Relaxed surfaces of CoNNi6 (R-3)

Miller indices refer to the conventional cell with roughly a = 6.7 Å, c = 6.2 Å. A slab's termination, or an adsorbate's site, needn't be the most stable one. Unless it was free, the lattice is the bulk crystal's, which may come from another functional.

A (0001) slab (10 Co, 10 N and 60 Ni atoms, net moment 4 μB), relaxed in r2SCAN:
80
Lattice="6.6934 0 0 0 11.6578 0 0 0 24.4443" pbc="T T F"
N 0.039 3.931 7.196
Ni 1.558 0.296 8.097
Ni 5.61 1.158 8.099
Co 3.349 1.945 8.119
Ni 0.988 2.764 8.055
Ni 5.256 3.607 8.055
Ni 2.882 4.35 8.096
Ni 0.483 5.354 8.064
Ni 4.89 6.244 8.09
Ni 2.329 7.074 8.106
Co 0.019 7.848 8.14
Ni 4.28 8.685 8.132
Ni 1.945 9.446 8.132
Ni 6.171 10.191 8.099
Ni 3.802 11.043 8.14
N 0.01 0.02 8.98
N 3.36 5.856 8.969
Ni 2.926 0.512 10.134
Ni 0.443 1.424 10.138
Ni 4.805 2.316 10.109
Ni 2.331 3.041 10.106
Co 0.009 3.904 10.133
Ni 4.361 4.765 10.145
Ni 6.279 6.358 10.122
Ni 1.463 8.143 10.142
Ni 5.666 8.876 10.136
Co 3.348 9.732 10.084
Ni 1.925 5.515 10.153
Ni 3.794 7.253 10.179
Ni 0.987 10.578 10.179
Ni 5.266 11.347 10.196
N 3.353 1.952 11.191
N 0.006 7.776 11.208
Co 0 0 12.222
Ni 1.891 1.612 12.249
Ni 6.251 2.452 12.18
Ni 3.789 3.382 12.236
Ni 1.457 4.218 12.174
Ni 5.677 5 12.187
Co 3.347 5.829 12.222
Ni 2.904 8.276 12.208
Ni 4.803 10.046 12.196
Ni 2.337 10.816 12.189
Ni 4.356 0.842 12.255
Ni 1.017 6.658 12.258
Ni 5.237 7.44 12.27
Ni 0.443 9.206 12.265
N 6.688 3.882 13.237
N 3.34 9.706 13.254
Ni 1.428 0.311 14.248
Ni 5.707 1.08 14.266
Ni 1.028 2.782 14.308
Ni 5.23 3.515 14.303
Ni 2.9 4.405 14.266
Ni 0.414 5.3 14.322
Ni 4.769 6.143 14.292
Ni 2.332 6.893 14.3
Co 6.684 7.753 14.311
Ni 4.362 8.617 14.338
Ni 1.888 9.342 14.335
Ni 6.25 10.234 14.306
Ni 3.767 11.146 14.311
Co 3.346 1.926 14.36
N 3.333 5.802 15.475
N 6.683 11.638 15.465
Ni 2.891 0.615 16.304
Ni 0.522 1.467 16.345
Ni 4.748 2.212 16.312
Ni 2.413 2.973 16.312
Co 6.675 3.81 16.304
Ni 4.365 4.584 16.339
Ni 3.812 7.308 16.349
Co 3.344 9.713 16.326
Ni 1.083 10.5 16.346
Ni 5.135 11.362 16.347
Ni 1.804 5.414 16.354
Ni 6.211 6.304 16.38
Ni 1.437 8.051 16.39
Ni 5.705 8.894 16.389
N 6.655 7.727 17.248

A (0001) slab (10 Co, 10 N and 60 Ni atoms), relaxed in r2SCAN with the first 32 atoms held:
80
Lattice="6.6934 0 0 0 11.6578 0 0 0 23.4359" pbc="T T F"
Co 0 0 10.137
Ni 6.247 2.46 10.111
Ni 1.453 4.212 10.103
Ni 5.689 4.991 10.108
Co 3.347 5.829 10.137
Ni 2.9 8.289 10.111
Ni 4.799 10.041 10.103
Ni 2.342 10.82 10.108
Ni 4.352 0.838 10.167
Ni 1.894 1.617 10.171
Ni 3.794 3.369 10.164
Ni 1.005 6.667 10.167
Ni 5.241 7.446 10.171
Ni 0.447 9.198 10.164
N 6.691 3.88 11.18
N 3.344 9.709 11.18
Ni 1.448 0.315 12.188
Ni 5.684 1.094 12.193
Co 3.342 1.932 12.222
Ni 2.895 4.392 12.195
Ni 0.442 5.301 12.249
Ni 4.795 6.144 12.188
Ni 2.337 6.923 12.193
Co 6.689 7.761 12.222
Ni 6.242 10.221 12.195
Ni 3.789 11.13 12.249
Ni 1 2.77 12.252
Ni 5.236 3.549 12.256
Ni 4.347 8.599 12.252
Ni 1.89 9.378 12.256
N 3.34 5.812 13.265
N 6.687 11.641 13.265
N 0.015 0.017 7.177
N 3.361 5.846 7.177
Ni 2.881 0.463 8.104
Ni 0.471 1.43 8.057
Ni 4.871 2.295 8.096
Ni 2.295 3.109 8.095
Co 0.006 3.899 8.103
Ni 4.336 4.718 8.062
Ni 1.899 5.54 8.063
Ni 6.228 6.292 8.104
Ni 3.818 7.259 8.057
Ni 1.524 8.124 8.096
Ni 5.642 8.938 8.095
Co 3.353 9.728 8.103
Ni 0.989 10.547 8.062
Ni 5.246 11.369 8.063
N 3.349 1.954 9.006
N 0.003 7.782 9.006
Ni 2.888 0.512 14.28
Ni 0.409 1.418 14.322
Ni 4.762 2.234 14.256
Ni 2.349 3.001 14.273
Ni 4.368 4.707 14.321
Ni 1.875 5.438 14.319
Ni 6.235 6.341 14.28
Ni 3.756 7.247 14.322
Ni 1.415 8.063 14.256
Ni 5.696 8.83 14.273
Ni 1.022 10.536 14.321
Ni 5.221 11.267 14.319
Co 6.683 3.853 14.376
Co 3.336 9.682 14.376
N 3.323 1.902 15.481
N 6.67 7.731 15.481
Ni 4.39 0.713 16.337
Ni 6.227 2.544 16.312
Ni 3.869 3.395 16.347
Ni 1.407 4.152 16.324
Ni 5.757 4.922 16.323
Co 3.337 5.769 16.307
Ni 1.043 6.542 16.337
Ni 2.88 8.373 16.312
Ni 0.522 9.224 16.347
Ni 4.754 9.981 16.324
Ni 2.411 10.751 16.323
Co 6.684 11.598 16.307
Ni 1.777 1.609 16.357
Ni 5.124 7.438 16.357

A (21-31) slab (12 Co, 12 N and 72 Ni atoms), relaxed in r2SCAN:
96
Lattice="8.7746 0 0 2.169 8.9484 0 0 0 26.4514" pbc="T T F"
N 8.06 6.387 7.17
Ni 5.052 1.269 8.046
Ni 7.298 5.084 8.016
Ni 7.258 7.651 8.031
Ni 0.672 1.271 8.061
Ni 2.965 2.653 8.11
Ni 7.344 2.664 8.094
Co 9.532 3.832 8.138
Co 5.095 3.884 8.096
Ni 2.938 5.08 8.064
Ni 5.058 6.427 8.143
Ni 9.553 6.374 8.052
Ni 2.914 7.579 8.148
Ni 5.151 8.84 8.087
Ni 9.583 8.858 8.102
N 2.204 1.253 8.987
N 6.591 1.271 8.964
Ni 1.424 2.542 10.147
Ni 5.799 2.544 10.13
Ni 3.702 3.833 10.108
Ni 8.113 3.831 10.105
Ni 1.472 5.144 10.069
Ni 5.864 5.115 10.061
Ni 3.693 6.449 10.118
Ni 8.08 6.459 10.135
Co 5.858 7.666 10.107
Co 10.243 7.675 10.123
Ni 3.62 8.901 10.119
Ni 8.006 8.897 10.092
Ni 3.65 1.266 10.172
Ni 8.03 1.283 10.173
N 2.936 5.123 11.176
N 7.329 5.125 11.157
Ni 0.015 0.016 12.136
Ni 4.404 0.012 12.129
Ni 2.236 1.337 12.205
Ni 6.617 1.333 12.192
Co 4.406 2.554 12.186
Co 8.789 2.554 12.184
Ni 2.187 3.772 12.178
Ni 6.579 3.772 12.166
Ni 4.412 5.113 12.249
Ni 8.8 5.111 12.247
Ni 2.153 6.415 12.215
Ni 6.536 6.407 12.206
Ni 4.448 7.664 12.171
Ni 8.831 7.663 12.169
N 1.492 0.002 13.226
N 5.877 0.001 13.226
Ni 3.002 2.543 14.245
Ni 7.385 2.536 14.237
Ni 5.125 3.837 14.203
Ni 9.512 3.84 14.204
Ni 7.301 7.614 14.246
Ni 0.706 1.288 14.282
Ni 5.09 1.286 14.28
Ni 2.959 5.179 14.285
Ni 7.351 5.179 14.273
Co 5.132 6.397 14.265
Co 9.523 6.397 14.267
Ni 2.92 7.617 14.259
Ni 5.134 8.939 14.323
Ni 9.522 8.935 14.315
N 2.208 3.826 15.294
N 6.602 3.828 15.275
Ni 5.918 0.05 16.333
Co 3.68 1.285 16.344
Co 8.069 1.276 16.328
Ni 1.457 2.492 16.316
Ni 5.845 2.502 16.334
Ni 1.425 5.12 16.346
Ni 5.836 5.117 16.343
Ni 3.739 6.407 16.321
Ni 8.114 6.409 16.305
Ni 5.888 7.685 16.28
Ni 10.283 7.668 16.279
Ni 1.531 0.053 16.36
Ni 3.674 3.835 16.391
Ni 8.066 3.807 16.382
N 2.947 7.678 17.486
N 7.335 7.697 17.463
Ni 8.73 0.092 18.349
Ni 6.624 1.371 18.304
Ni 4.481 2.524 18.308
Co 8.782 5.118 18.313
Ni 6.573 6.297 18.341
Ni 4.388 0.109 18.364
Ni 2.281 1.299 18.419
Ni 8.76 2.577 18.4
Ni 2.24 3.867 18.435
Ni 6.6 3.87 18.388
Co 4.444 5.066 18.355
Ni 2.194 6.286 18.358
Ni 4.486 7.682 18.405
Ni 8.866 7.68 18.391
N 1.478 2.563 19.28

A (02-21) slab (8 Co, 8 N and 48 Ni atoms), relaxed in r2SCAN:
64
Lattice="6.6934 0 0 0.0184 9.2192 0 0 0 24.5654" pbc="T T F"
Co 0.045 0.035 7.233
Ni 0.425 2.434 7.571
Ni 3.74 7.171 7.587
Ni 4.374 0.282 7.86
Ni 0.984 4.829 7.908
N 3.418 1.785 8.246
Ni 4.861 2.86 8.21
Ni 1.451 7.441 8.194
N 0.024 6.29 8.254
Ni 1.962 0.657 8.475
Ni 5.231 5.283 8.453
Ni 2.384 3.152 8.827
Ni 5.726 7.756 8.816
Ni 2.909 5.609 9.18
Ni 6.251 1.072 9.268
Co 6.697 3.562 9.704
Co 3.353 8.149 9.655
Ni 3.799 1.436 10.046
Ni 0.431 6.035 10.054
Ni 4.364 3.879 10.404
Ni 1.012 8.487 10.415
Ni 1.464 1.823 10.822
Ni 4.801 6.429 10.791
N 3.344 5.314 10.943
N 0.01 0.71 11.01
Ni 1.893 4.198 11.112
Ni 5.252 8.811 11.099
Ni 5.687 2.16 11.533
Ni 2.34 6.755 11.493
Ni 2.901 0.021 11.832
Ni 6.25 4.642 11.883
Co 3.356 2.481 12.286
Co 6.693 7.098 12.279
Ni 0.437 0.339 12.733
Ni 3.799 4.938 12.683
Ni 4.363 7.42 13.033
Ni 1.016 2.825 13.072
Ni 4.798 0.769 13.466
Ni 1.463 5.381 13.454
N 0.012 4.265 13.622
N 3.345 8.87 13.555
Ni 1.892 7.757 13.744
Ni 5.248 3.15 13.774
Ni 2.344 1.092 14.15
Ni 5.686 5.7 14.161
Ni 2.925 3.544 14.512
Ni 6.251 8.144 14.519
Co 0.003 1.431 14.91
Co 3.353 6.018 14.862
Ni 3.799 8.508 15.298
Ni 0.447 3.971 15.386
Ni 4.323 1.824 15.749
Ni 0.972 6.428 15.738
Ni 4.818 4.297 16.112
Ni 1.394 8.922 16.09
N 3.331 3.29 16.311
N 6.631 7.794 16.32
Ni 1.905 2.138 16.371
Ni 5.188 6.719 16.355
Ni 5.657 0.079 16.705
Ni 2.372 4.75 16.658
Ni 6.309 2.409 16.979
Ni 2.931 7.146 16.994
Co 3.293 0.325 17.333

A (3-2-12) slab (12 Co, 12 N and 72 Ni atoms), relaxed in r2SCAN:
96
Lattice="9.1552 0 0 3.5159 9.8868 0 0 0 23.0898" pbc="T T F"
N 3.185 2.466 6.917
N 9.52 7.409 6.917
Co 9.132 0.037 7.128
Ni 3.584 0.689 7.106
Ni 7.005 1.327 7.148
Ni 1.416 2.092 7.112
Ni 4.964 2.828 7.129
Ni 8.491 3.529 7.059
Ni 2.806 4.258 7.122
Co 6.313 4.98 7.128
Ni 9.919 5.632 7.106
Ni 4.185 6.271 7.148
Ni 7.752 7.036 7.112
Ni 11.3 7.771 7.129
Ni 5.671 8.472 7.059
Ni 9.141 9.202 7.122
Co 5.3 1.033 8.825
Ni 8.854 1.718 8.845
Ni 6.656 3.129 8.811
N 8.451 3.517 8.839
Ni 4.601 4.608 8.813
Co 2.48 5.976 8.825
Ni 6.034 6.662 8.845
Ni 3.836 8.072 8.811
N 5.631 8.46 8.839
Ni 10.937 9.551 8.813
Ni 1.731 0.371 8.876
Ni 3.166 2.422 8.86
Ni 10.249 3.906 8.882
Ni 8.067 5.315 8.876
Ni 9.501 7.365 8.86
Ni 7.429 8.85 8.882
Ni 3.554 0.729 10.59
Co 1.436 2.098 10.65
Ni 4.987 2.753 10.619
Ni 2.803 4.17 10.61
Ni 9.89 5.672 10.59
Co 7.772 7.041 10.65
Ni 11.322 7.696 10.619
Ni 9.139 9.114 10.61
Ni 7.02 1.407 10.677
Ni 8.447 3.455 10.69
N 4.596 4.552 10.663
Ni 6.386 4.936 10.687
Ni 4.2 6.35 10.677
Ni 5.627 8.398 10.69
N 10.931 9.496 10.663
Ni 3.567 9.88 10.687
Ni 1.759 0.279 12.403
N 3.55 0.663 12.427
Ni 8.854 1.761 12.4
Co 6.71 3.117 12.44
Ni 10.281 3.809 12.413
Ni 8.095 5.222 12.403
N 9.886 5.606 12.427
Ni 6.034 6.704 12.4
Co 3.89 8.061 12.44
Ni 7.461 8.752 12.413
Ni 5.342 1.045 12.48
Ni 3.159 2.462 12.471
Ni 4.592 4.486 12.5
Ni 2.523 5.988 12.48
Ni 9.495 7.406 12.471
Ni 10.927 9.43 12.5
Ni 7.052 1.309 14.207
Ni 4.98 2.794 14.23
Ni 8.447 3.497 14.245
Ni 6.414 4.844 14.214
Ni 4.232 6.252 14.207
Ni 11.316 7.737 14.23
Ni 5.627 8.44 14.245
Ni 3.595 9.787 14.214
Ni 3.545 0.607 14.277
N 8.85 1.698 14.251
Ni 1.49 2.087 14.279
Co 2.846 4.183 14.265
Ni 9.88 5.551 14.277
N 6.031 6.642 14.251
Ni 7.825 7.03 14.279
Co 9.182 9.126 14.265
Ni 10.296 3.888 15.941
Ni 7.477 8.832 15.941
Co 1.833 0.235 15.961
Ni 5.34 0.957 15.968
Ni 8.81 1.686 16.031
Ni 3.181 2.387 15.961
Ni 6.729 3.123 15.978
Ni 4.562 4.526 15.983
Co 8.169 5.179 15.961
Ni 2.52 5.9 15.968
Ni 5.99 6.63 16.031
Ni 9.517 7.331 15.961
Ni 3.91 8.066 15.978
Ni 10.897 9.47 15.983
N 4.961 2.75 16.173
N 11.296 7.693 16.173

A (01-12) slab (8 Co, 8 N and 48 Ni atoms), relaxed in r2SCAN:
64
Lattice="6.6934 0 0 0.0092 8.8394 0 0 0 24.5426" pbc="T T F"
Ni 3.772 1.599 7.19
Ni 3.776 6.018 7.19
Ni 1.545 2.28 7.518
Ni 1.549 6.7 7.518
Ni 5.673 2.943 7.824
Ni 5.677 7.363 7.824
N 0.029 1.495 8.061
N 0.033 5.915 8.061
Co 3.361 3.738 8.151
Co 3.365 8.157 8.151
Ni 0.988 0.009 8.507
Ni 0.992 4.428 8.507
Ni 5.29 0.669 8.879
Ni 5.295 5.088 8.879
Ni 2.897 1.43 9.322
Ni 2.902 5.849 9.322
Ni 0.436 2.204 9.748
Ni 0.44 6.624 9.748
Ni 4.8 3.011 10.11
Ni 4.805 7.43 10.11
Ni 2.325 3.686 10.466
Ni 2.329 8.106 10.466
N 3.35 2.22 10.923
Co 6.696 4.406 10.875
N 3.355 6.64 10.923
Co 6.701 8.826 10.875
Ni 4.352 0.722 11.312
Ni 4.357 5.141 11.312
Ni 1.89 1.407 11.694
Ni 1.894 5.826 11.694
Ni 6.241 2.166 12.025
Ni 6.245 6.585 12.025
Ni 3.799 2.974 12.517
Ni 3.804 7.394 12.517
Ni 1.457 3.733 12.848
Ni 1.462 8.153 12.848
Ni 5.688 4.418 13.23
Ni 5.693 8.838 13.23
N 6.69 2.919 13.619
N 6.695 7.339 13.619
Co 3.344 0.734 13.667
Co 3.348 5.153 13.667
Ni 1.022 1.454 14.077
Ni 1.027 5.873 14.077
Ni 5.24 2.129 14.433
Ni 5.244 6.549 14.433
Ni 2.911 2.935 14.795
Ni 2.916 7.355 14.795
Ni 0.45 3.71 15.221
Ni 0.454 8.13 15.221
Ni 4.745 0.051 15.663
Ni 4.75 4.471 15.663
Ni 2.355 0.711 16.035
Ni 2.359 5.131 16.035
Co 6.679 1.402 16.391
Co 6.684 5.822 16.391
N 3.318 3.644 16.481
N 3.323 8.064 16.481
Ni 4.367 2.196 16.718
Ni 4.372 6.616 16.718
Ni 1.802 2.859 17.024
Ni 1.807 7.279 17.024
Ni 6.268 3.541 17.352
Ni 6.273 7.961 17.352
